Relaxed structures from a DFT study of Ga on Al's site at the threading mixed (a+c) dislocation in AlN (P63mc)

They can include metastable forms and reference structures, such as a clean host or a free molecule. Learned potentials proposed many of the starting structures, and made any amorphous part.

The defect in the dipole's cell (Al335GaN336, charge +1, net moment 1 μB), relaxed in r2SCAN:
672
Lattice="18.421 -18.8895 1.8583 18.7425 18.8895 -2.6399 0 0 9.9566" pbc="T T T"
N 16.704 11.749 -1.479
N 22.891 11.657 -1.55
Al 27.5 7.229 -1.384
N 19.827 11.701 -1.433
N 15.295 14.516 -1.373
Al 25.941 9.852 -1.263
N 18.457 14.426 -1.259
N 21.548 14.378 -1.29
Al 24.437 7.211 -1.068
Al 13.502 9.941 -1.149
Al 26.073 4.588 -1.017
Al 15.114 7.203 -0.999
Al 22.875 9.874 -0.999
Al 24.46 12.519 -1.022
N 20.374 17.099 -0.988
N 17.284 17.163 -0.985
Al 18.26 7.216 -0.884
Al 21.368 7.204 -0.907
Al 16.655 9.923 -0.945
Al 19.786 9.898 -0.895
Al 15.14 12.66 -0.941
Al 31.373 1.276 -0.757
Al 27.873 2.026 -0.757
Al 16.836 4.515 -0.796
Al 19.959 4.519 -0.764
Al 23.039 4.522 -0.832
Al 18.297 12.603 -0.803
Al 21.403 12.571 -0.829
Al 34.481 0.978 -0.667
Al 24.836 1.852 -0.661
Al 29.572 -0.497 -0.55
Al 18.68 1.818 -0.574
Al 21.765 1.819 -0.594
Al 16.947 15.337 -0.615
Al 20.062 15.284 -0.587
Al 23.586 -0.88 -0.373
Al 26.656 -0.804 -0.383
N 31.888 4.653 -0.285
Al 18.893 18.009 -0.288
Al 25.459 -3.567 -0.101
Al 9.437 0.452 -0.077
Al 33.444 3.709 -0.104
N 30.414 -4.262 0.046
Al 6.546 0.775 0.048
N 7.095 4.415 -0.018
Al 28.651 -3.465 0.126
Al 3.487 0.864 0.052
Al 27.194 -6.247 0.193
Al 13.179 -3.685 0.236
N 8.839 7.102 0.305
Al 5.431 3.536 0.383
N 29.086 4.548 0.429
N 10.376 4.271 0.48
N 27.47 7.217 0.495
N 10.411 9.921 0.462
Al 30.366 -6.137 0.562
N 8.716 -4.671 0.632
Al 8.62 3.432 0.599
N 25.909 9.867 0.622
Al 11.769 -6.375 0.713
Al 30.676 3.605 0.715
Al 7.199 6.207 0.7
N 11.969 7.118 0.656
N 7.173 -7.282 0.794
N 24.427 7.205 0.82
N 13.524 9.947 0.767
N 32.619 -1.565 0.885
N 26.077 4.553 0.862
Al 29.053 6.364 0.916
N 15.129 7.194 0.914
N 22.855 9.885 0.893
N 24.413 12.554 0.865
Al 10.261 -9.022 0.988
Al 10.272 -3.88 1
N 13.681 4.411 0.966
Al 10.366 6.124 1.044
N 18.272 7.21 1.02
N 21.37 7.2 0.989
N 16.664 9.929 0.962
N 19.78 9.906 1.005
N 15.154 12.68 0.967
Al 32.209 -3.416 1.07
N 31.296 1.628 1.14
N 27.912 1.938 1.13
N 16.858 4.495 1.112
N 19.979 4.506 1.136
N 23.054 4.507 1.061
Al 27.483 8.992 1.05
N 18.283 12.624 1.099
N 21.371 12.596 1.067
Al 8.745 -6.418 1.205
N 5.815 -4.579 1.162
N 34.454 1.044 1.245
N 24.865 1.825 1.239
Al 11.941 8.972 1.199
N 29.561 -0.541 1.332
N 12.501 1.608 1.329
N 15.608 1.761 1.316
N 18.705 1.8 1.328
N 21.791 1.802 1.307
Al 25.993 6.343 1.332
N 20.01 15.319 1.313
N 16.903 15.363 1.289
Al 27.633 3.728 1.43
Al 13.559 6.257 1.42
Al 24.412 8.983 1.378
Al 13.524 11.78 1.362
N 7.787 -1.972 1.493
N 20.53 -0.908 1.539
N 23.612 -0.9 1.527
N 26.671 -0.838 1.514
Al 12.164 3.437 1.542
Al 15.079 9.022 1.46
Al 22.909 11.651 1.539
N 4.715 -1.839 1.596
N 11.315 -1.337 1.63
N 14.353 -0.999 1.636
N 17.443 -0.92 1.572
Al 34.254 -0.797 1.592
Al 16.717 6.314 1.599
Al 19.841 6.312 1.638
Al 22.932 6.307 1.553
Al 18.222 9.014 1.582
Al 21.333 8.991 1.555
Al 16.691 11.729 1.591
Al 19.826 11.688 1.646
N 18.843 18.05 1.609
N 22.322 -14.389 1.706
N 19.208 -14.339 1.72
Al 7.379 -3.753 1.724
N 22.352 -3.619 1.741
Al 31.305 -0.558 1.74
Al 15.324 3.581 1.72
Al 24.618 3.635 1.657
Al 15.257 14.462 1.68
N 19.25 -3.615 1.759
N 25.483 -3.593 1.806
N 9.41 0.483 1.786
Al 18.453 3.613 1.78
Al 21.551 3.612 1.76
N 33.381 3.806 1.781
Al 18.436 14.393 1.813
Al 21.536 14.355 1.793
Al 18.831 -17.984 1.931
N 16.164 -14.267 1.875
N 20.936 -11.686 1.87
N 24.083 -11.735 1.93
N 22.555 -9.019 1.937
N 20.946 -6.317 1.88
N 24.072 -6.321 1.921
N 16.178 -3.636 1.867
N 6.553 0.814 1.938
Al 23.365 0.917 1.948
Al 26.445 0.987 1.893
Al 29.492 1.289 1.887
N 17.84 -11.643 1.97
N 19.436 -8.99 1.96
N 17.848 -6.309 1.964
Al 4.387 -3.648 1.973
N 28.661 -3.469 2.022
Al 14.128 0.831 2.011
N 3.501 0.894 1.951
Al 17.198 0.896 1.994
Al 20.281 0.905 1.981
Al 33.024 2.029 2.014
N 16.346 -8.981 2.133
N 25.7 -9.025 2.061
N 27.222 -6.26 2.102
N 13.153 -3.762 2.103
Al 17.275 17.116 2.09
Al 20.354 17.07 2.088
Al 20.734 -15.299 2.206
N 14.77 -11.613 2.249
N 14.781 -6.344 2.188
Al 19.021 -1.803 2.213
Al 22.104 -1.802 2.191
Al 25.192 -1.768 2.203
Al 28.276 -1.641 2.201
Al 11.171 0.52 2.174
Al 17.673 -15.26 2.283
Al 15.949 -1.826 2.285
Al 9.48 -1.484 2.328
Al 6.336 -1.021 2.272
Al 3.233 -0.928 2.325
N 5.45 3.57 2.29
Al 19.38 -12.579 2.447
Al 22.478 -12.617 2.422
Al 20.819 -4.507 2.382
Al 23.938 -4.5 2.406
Al 12.898 -1.971 2.395
Al 20.989 -9.901 2.512
N 13.27 -8.979 2.455
Al 19.411 -7.198 2.527
Al 22.512 -7.211 2.499
N 30.41 -6.133 2.48
Al 17.745 -4.506 2.457
N 8.633 3.435 2.489
N 30.374 3.877 2.49
Al 16.327 -12.53 2.638
Al 17.907 -9.875 2.619
Al 24.11 -9.93 2.558
Al 25.651 -7.196 2.606
N 11.718 -6.349 2.592
Al 27.111 -4.417 2.554
Al 8.187 1.592 2.645
Al 5.105 1.74 2.649
Al 2.02 1.8 2.649
N 7.227 6.226 2.61
N 11.735 -11.612 2.685
Al 16.349 -7.201 2.695
Al 14.721 -4.552 2.656
Al 27.25 -9.946 2.753
N 10.144 -3.668 2.771
Al 32.001 4.701 2.801
N 28.963 6.376 2.797
Al 14.846 -9.854 2.882
N 10.212 -9.006 2.867
Al 28.8 -7.122 2.868
N 27.428 8.981 2.936
Al 13.302 -12.499 3.039
Al 13.3 -7.21 3.015
N 32.162 -3.414 2.957
Al 7.1 4.374 3.045
N 10.421 6.126 2.967
N 8.69 -6.369 3.084
Al 11.704 -4.558 3.105
Al 30.434 -4.302 3.071
N 11.976 8.963 3.116
N 25.937 6.314 3.22
Al 11.795 -9.86 3.276
N 27.526 3.683 3.292
N 13.587 6.243 3.33
N 24.373 8.967 3.268
N 13.547 11.793 3.275
N 12.145 3.448 3.434
N 22.892 6.282 3.448
Al 8.81 7.088 3.365
N 15.096 9.021 3.371
N 22.891 11.657 3.429
Al 10.265 -7.252 3.455
N 34.214 -0.764 3.48
Al 29.04 4.676 3.529
N 16.713 6.301 3.504
N 19.818 6.296 3.539
N 18.22 9.015 3.485
N 21.313 8.984 3.452
Al 10.382 9.911 3.525
N 16.703 11.749 3.5
N 19.826 11.701 3.545
N 7.279 -3.67 3.59
N 31.298 -0.502 3.587
N 15.303 3.561 3.626
N 24.555 3.594 3.55
Al 10.424 4.297 3.566
Al 27.485 7.25 3.597
N 15.285 14.516 3.599
Al 8.834 -4.629 3.749
N 18.421 3.588 3.683
N 21.506 3.58 3.66
Al 11.951 7.126 3.716
Al 25.937 9.858 3.716
N 18.456 14.424 3.718
N 21.548 14.378 3.688
N 18.833 -17.948 3.834
N 23.328 0.879 3.85
N 26.431 0.957 3.794
N 29.544 1.367 3.777
Al 13.501 9.942 3.828
Al 7.222 -7.265 3.889
N 4.319 -3.604 3.865
N 14.102 0.797 3.906
N 17.164 0.863 3.893
N 20.242 0.872 3.882
N 33.006 2.05 3.887
Al 24.433 7.213 3.91
Al 32.627 -1.656 3.954
N 11.152 0.551 4.05
Al 13.658 4.452 4.027
Al 26.057 4.586 3.964
Al 15.113 7.204 3.979
Al 16.654 9.923 4.033
Al 22.873 9.874 3.979
Al 24.459 12.521 3.956
Al 15.135 12.661 4.034
N 20.374 17.098 3.99
N 17.285 17.157 3.993
N 20.743 -15.272 4.108
N 18.981 -1.836 4.112
N 22.069 -1.834 4.092
N 25.167 -1.8 4.105
N 28.255 -1.667 4.088
Al 23.033 4.523 4.148
Al 18.26 7.216 4.094
Al 21.366 7.204 4.072
Al 19.785 9.898 4.083
Al 21.402 12.571 4.149
N 17.661 -15.226 4.179
N 15.908 -1.864 4.181
N 9.423 -1.382 4.23
N 6.276 -0.968 4.175
N 3.176 -0.882 4.225
Al 27.88 2.047 4.225
Al 16.836 4.515 4.182
Al 19.957 4.52 4.214
Al 18.297 12.603 4.175
N 19.375 -12.561 4.344
N 22.488 -12.595 4.325
Al 5.83 -4.602 4.258
N 20.791 -4.529 4.282
N 23.925 -4.519 4.314
N 12.879 -2.025 4.274
Al 34.481 0.98 4.311
Al 31.405 1.247 4.311
Al 24.838 1.853 4.319
N 20.983 -9.894 4.412
N 19.386 -7.206 4.424
N 22.504 -7.218 4.402
N 17.703 -4.533 4.35
Al 29.569 -0.478 4.449
Al 12.502 1.673 4.399
Al 15.591 1.791 4.391
Al 18.681 1.819 4.404
Al 21.765 1.82 4.385
Al 16.946 15.335 4.362
Al 20.061 15.283 4.39
N 16.306 -12.506 4.526
N 17.885 -9.868 4.511
N 24.121 -9.924 4.465
N 25.663 -7.205 4.519
N 14.66 -4.587 4.54
N 27.114 -4.442 4.467
N 8.135 1.654 4.536
N 1.972 1.841 4.548
N 5.061 1.787 4.548
Al 17.358 -17.035 4.56
N 16.308 -7.211 4.584
Al 7.736 -2.046 4.592
Al 17.425 -0.896 4.649
Al 20.506 -0.891 4.616
Al 23.586 -0.88 4.605
Al 26.652 -0.8 4.598
N 27.278 -9.954 4.67
Al 4.687 -1.872 4.673
Al 11.287 -1.215 4.724
Al 14.339 -0.955 4.712
N 31.862 4.655 4.663
Al 18.893 18.008 4.689
Al 19.247 -14.371 4.802
Al 22.345 -14.418 4.78
N 14.81 -9.848 4.768
N 28.832 -7.135 4.784
Al 19.235 -3.597 4.838
Al 22.328 -3.601 4.815
N 13.26 -12.451 4.919
Al 20.952 -11.698 4.949
N 13.243 -7.233 4.899
Al 25.454 -3.566 4.878
Al 9.437 0.452 4.901
Al 33.42 3.702 4.871
Al 16.224 -14.298 4.975
Al 24.079 -11.748 4.999
Al 19.449 -8.986 5.042
Al 22.549 -9.016 5.012
Al 17.855 -6.292 5.048
Al 20.938 -6.304 4.958
Al 24.052 -6.306 4.994
N 11.62 -4.635 4.974
N 30.383 -4.281 4.959
Al 16.177 -3.608 4.952
Al 6.545 0.774 5.026
Al 3.487 0.864 5.031
N 7.094 4.414 4.961
Al 17.88 -11.653 5.057
Al 25.679 -9.027 5.128
Al 28.643 -3.463 5.081
N 11.744 -9.868 5.158
Al 16.38 -8.968 5.222
Al 27.191 -6.246 5.17
Al 13.18 -3.683 5.214
Al 14.843 -11.604 5.344
N 10.205 -7.278 5.335
Al 14.804 -6.318 5.282
N 8.839 7.102 5.283
Al 5.43 3.535 5.361
N 29.003 4.641 5.369
N 10.41 9.919 5.442
Al 13.318 -8.976 5.549
Al 30.358 -6.133 5.518
N 10.376 4.271 5.458
N 27.452 7.245 5.478
N 8.716 -4.668 5.611
Al 8.62 3.432 5.577
N 11.969 7.118 5.634
N 25.902 9.876 5.601
Al 11.769 -6.371 5.691
Al 7.198 6.207 5.679
N 13.525 9.946 5.746
Al 11.79 -11.6 5.788
N 7.172 -7.278 5.771
Al 30.574 3.854 5.751
N 26.065 4.558 5.847
N 24.419 7.209 5.797
N 24.411 12.557 5.844
N 32.611 -1.572 5.856
N 13.681 4.41 5.944
Al 29.031 6.409 5.911
N 15.129 7.193 5.892
N 16.664 9.929 5.94
N 22.852 9.887 5.871
N 15.154 12.681 5.946
Al 10.257 -9.013 5.965
Al 10.271 -3.875 5.979
N 23.049 4.508 6.041
Al 10.366 6.123 6.022
N 18.271 7.21 5.998
N 21.368 7.201 5.968
Al 27.476 9.009 6.035
N 19.779 9.906 5.983
N 21.371 12.596 6.045
N 5.815 -4.578 6.14
Al 32.222 -3.404 6.074
N 27.929 1.97 6.109
N 16.858 4.495 6.091
N 19.978 4.506 6.114
N 18.284 12.623 6.077
Al 8.743 -6.414 6.183
N 34.483 1.038 6.215
N 31.408 1.401 6.196
N 24.869 1.827 6.216
Al 11.941 8.972 6.177
N 29.548 -0.526 6.316
N 12.501 1.608 6.307
N 15.608 1.761 6.295
N 18.705 1.8 6.307
N 21.792 1.802 6.285
Al 25.984 6.352 6.311
Al 13.526 11.777 6.34
N 20.012 15.319 6.291
N 16.913 15.362 6.267
Al 27.633 3.761 6.417
Al 13.559 6.257 6.398
Al 15.08 9.02 6.438
Al 24.409 8.987 6.357
N 17.312 -16.996 6.455
N 7.787 -1.971 6.472
N 20.529 -0.909 6.517
N 23.61 -0.899 6.505
N 26.665 -0.83 6.491
Al 12.164 3.437 6.52
Al 22.928 6.308 6.533
Al 21.331 8.991 6.534
Al 22.908 11.653 6.517
N 4.715 -1.838 6.574
N 11.315 -1.337 6.608
N 14.352 -0.999 6.614
N 17.442 -0.921 6.551
Al 34.252 -0.799 6.561
Al 24.613 3.636 6.636
Al 16.716 6.314 6.578
Al 19.84 6.312 6.617
Al 18.222 9.014 6.56
Al 16.693 11.728 6.568
Al 19.826 11.688 6.624
N 18.846 18.05 6.587
N 22.32 -14.389 6.684
N 19.203 -14.34 6.698
Al 7.378 -3.752 6.703
N 19.25 -3.615 6.738
N 22.35 -3.619 6.719
Al 31.31 -0.51 6.716
Al 15.324 3.581 6.698
Al 21.549 3.612 6.739
N 33.392 3.788 6.74
Al 15.279 14.457 6.669
N 20.934 -11.686 6.849
N 16.178 -3.636 6.845
N 25.479 -3.591 6.786
N 9.411 0.483 6.765
Al 18.452 3.613 6.758
Al 18.442 14.393 6.792
Al 21.537 14.355 6.771
Al 18.829 -17.982 6.909
N 16.151 -14.269 6.856
N 24.082 -11.735 6.909
N 17.838 -11.644 6.948
N 19.435 -8.991 6.938
N 22.554 -9.019 6.915
N 17.848 -6.309 6.943
N 20.945 -6.317 6.859
N 24.071 -6.32 6.9
N 6.553 0.815 6.916
N 3.502 0.894 6.929
Al 23.368 0.917 6.926
Al 26.46 0.997 6.865
Al 29.548 1.363 6.882
N 25.699 -9.025 7.039
Al 4.386 -3.647 6.951
N 28.627 -3.455 6.967
Al 14.128 0.831 6.989
Al 17.198 0.896 6.972
Al 20.282 0.905 6.959
Al 33.044 2.009 6.994
N 16.347 -8.981 7.112
N 27.221 -6.258 7.081
N 13.154 -3.762 7.081
Al 17.278 17.118 7.066
Al 20.355 17.07 7.066
Al 20.731 -15.299 7.184
N 14.77 -11.613 7.229
N 14.782 -6.343 7.166
Al 19.02 -1.803 7.192
Al 22.103 -1.802 7.169
Al 25.192 -1.764 7.182
Al 28.276 -1.624 7.173
Al 11.171 0.52 7.152
Al 17.665 -15.26 7.265
Al 15.948 -1.826 7.263
Al 9.479 -1.482 7.306
Al 6.335 -1.021 7.251
Al 3.233 -0.928 7.303
N 5.451 3.571 7.268
Al 19.379 -12.58 7.426
Al 22.477 -12.618 7.4
N 13.272 -8.976 7.433
N 30.411 -6.166 7.435
Al 17.744 -4.506 7.435
Al 20.819 -4.507 7.361
Al 23.936 -4.499 7.385
Al 12.898 -1.971 7.373
Al 20.988 -9.902 7.491
Al 24.109 -9.93 7.536
Al 19.41 -7.198 7.506
Al 22.511 -7.212 7.477
Al 27.106 -4.415 7.532
N 8.633 3.435 7.467
N 30.452 3.684 7.522
Al 16.326 -12.532 7.619
Al 17.907 -9.876 7.598
Al 25.65 -7.196 7.583
N 11.719 -6.348 7.57
Al 14.721 -4.552 7.634
Al 8.188 1.592 7.623
Al 5.106 1.741 7.627
Al 2.022 1.8 7.627
N 7.227 6.226 7.588
N 11.733 -11.602 7.666
Al 27.249 -9.948 7.732
Al 16.349 -7.201 7.674
N 10.21 -9.001 7.846
Al 28.796 -7.125 7.845
N 10.145 -3.668 7.75
Al 31.988 4.608 7.809
N 28.979 6.341 7.792
Al 14.846 -9.854 7.863
N 10.422 6.126 7.945
N 27.432 8.97 7.919
Al 13.301 -12.488 8.025
Al 13.301 -7.208 7.993
Ga 30.417 -4.287 8.044
N 32.219 -3.385 7.957
Al 7.1 4.375 8.023
N 8.69 -6.367 8.062
Al 11.705 -4.557 8.083
N 11.977 8.964 8.094
N 25.939 6.313 8.195
N 24.374 8.966 8.246
Al 11.795 -9.851 8.256
N 27.565 3.695 8.298
N 13.587 6.243 8.309
Al 8.811 7.089 8.344
N 15.097 9.021 8.349
N 13.549 11.794 8.257
Al 10.265 -7.248 8.434
N 12.145 3.448 8.412
N 22.895 6.282 8.428
N 21.314 8.984 8.43
N 34.22 -0.76 8.453
N 24.566 3.595 8.529
Al 10.424 4.297 8.545
Al 29.158 4.604 8.482
N 16.714 6.301 8.483
N 19.819 6.295 8.517
N 18.22 9.014 8.463
Al 10.385 9.912 8.503
N 7.279 -3.669 8.569
N 31.295 -0.514 8.587
N 15.303 3.561 8.605
N 21.509 3.581 8.638
Al 8.834 -4.628 8.728
N 18.422 3.588 8.662
Al 11.951 7.126 8.694
N 18.841 -17.949 8.811
N 4.319 -3.603 8.843
N 23.326 0.88 8.827
N 26.42 0.954 8.766
N 29.5 1.305 8.761
Al 7.219 -7.259 8.869
Al 32.636 -1.645 8.931
N 14.102 0.797 8.885
N 17.164 0.863 8.872
N 20.242 0.872 8.86
N 33.024 2.049 8.871
N 11.152 0.551 9.028
Al 13.658 4.452 9.005
N 20.746 -15.272 9.086
N 18.981 -1.837 9.091
N 22.07 -1.834 9.071
N 25.167 -1.801 9.084
N 28.255 -1.69 9.073
N 17.668 -15.229 9.159
Al 5.829 -4.6 9.237
N 15.908 -1.865 9.16
N 9.422 -1.381 9.208
N 6.276 -0.967 9.153
N 3.176 -0.882 9.203
N 19.375 -12.561 9.322
N 22.489 -12.595 9.303
N 17.703 -4.535 9.329
N 20.792 -4.529 9.261
N 23.928 -4.519 9.293
N 12.879 -2.026 9.253
N 20.982 -9.894 9.39
N 24.121 -9.923 9.444
N 19.386 -7.207 9.402
N 22.505 -7.218 9.381
N 27.128 -4.444 9.45
Al 12.502 1.673 9.377
Al 15.591 1.791 9.369
Al 17.365 -17.039 9.538
N 16.308 -12.511 9.504
N 17.884 -9.871 9.49
N 25.665 -7.205 9.497
N 14.66 -4.589 9.518
N 8.135 1.655 9.514
N 1.974 1.841 9.527
N 5.061 1.787 9.527
N 27.279 -9.952 9.649
N 16.306 -7.216 9.563
Al 7.736 -2.045 9.57
Al 17.424 -0.896 9.628
Al 20.506 -0.891 9.594
N 14.806 -9.863 9.748
Al 4.687 -1.871 9.652
Al 11.287 -1.216 9.703
Al 14.339 -0.956 9.69
Al 19.249 -14.371 9.78
Al 22.346 -14.417 9.758
N 28.841 -7.128 9.765
Al 19.235 -3.598 9.816
Al 22.33 -3.601 9.793
Al 16.222 -14.306 9.945
N 13.26 -12.511 9.903
Al 20.952 -11.698 9.927
N 13.243 -7.239 9.877
Al 20.937 -6.304 9.936
Al 16.176 -3.609 9.93
Al 17.879 -11.656 10.036
Al 24.079 -11.747 9.978
Al 19.448 -8.987 10.02
Al 22.549 -9.016 9.99
Al 17.853 -6.295 10.026
Al 24.053 -6.307 9.973
N 11.621 -4.638 9.952
N 11.747 -9.885 10.137
Al 25.68 -9.026 10.107
Al 16.376 -8.976 10.201
Al 14.834 -11.628 10.321
N 10.207 -7.285 10.314
Al 14.803 -6.321 10.261
Al 13.317 -8.984 10.529
Al 11.802 -11.624 10.766
N 17.316 -16.998 11.437
